Relaxed crystal structures

Cs3NdSb2O6 (P-3m1), relaxed in r2SCAN:
{"group": "P-3m1", "cell": {"a": 6.359, "c": 7.932}, "sites": [["Cs", "1a", 0, 0, 0], ["Cs", "2d", "1/3", "2/3", 0.3305], ["Nd", "1b", 0, 0, 0.5], ["Sb", "2d", "1/3", "2/3", 0.7878], ["O", "6i", 0.1768, 0.8232, 0.674]]}

CsSbO3 (Fd-3m), relaxed in r2SCAN:
{"group": "Fd-3m", "origin": 2, "cell": {"a": 10.853}, "sites": [["Sb", "16c", 0, 0, 0], ["Cs", "16d", 0.5, 0.5, 0.5], ["O", "48f", 0.3108, 0.125, 0.125]]}

CsNdSb4O12 (P-31m), relaxed in r2SCAN:
{"group": "P-31m", "cell": {"a": 5.303, "c": 11.926}, "sites": [["Nd", "1a", 0, 0, 0], ["Cs", "1b", 0, 0, 0.5], ["Sb", "4h", "1/3", "2/3", 0.2173], ["O", "6k", 0.3703, 0, 0.1194], ["O", "6k", 0.6199, 0, 0.3049]]}

NdSb5O12 (R-3m), relaxed in r2SCAN:
{"group": "R-3m", "cell": {"a": 7.298, "c": 16.313}, "sites": [["Nd", "3a", 0, 0, 0], ["Sb", "9d", 0.5, 0, 0.5], ["Sb", "6c", 0, 0, 0.3504], ["O", "18h", 0.2012, 0.7988, 0.9516], ["O", "18h", 0.1245, 0.8755, 0.1324]]}

CsSb3O8 (P-3m1), relaxed in r2SCAN:
{"group": "P-3m1", "cell": {"a": 6.172, "c": 6.788}, "sites": [["Cs", "1b", 0, 0, 0.5], ["Sb", "3e", 0.5, 0, 0], ["O", "2d", "1/3", "2/3", 0.1681], ["O", "6i", 0.8177, 0.1823, 0.1468]]}

CsSbO3 (R-3), relaxed in r2SCAN:
{"group": "R-3", "cell": {"a": 5.449, "c": 23.252}, "sites": [["Cs", "6c", 0, 0, 0.1221], ["Sb", "6c", 0, 0, 0.3335], ["O", "18f", 0.0006, 0.4054, 0.9507]]}
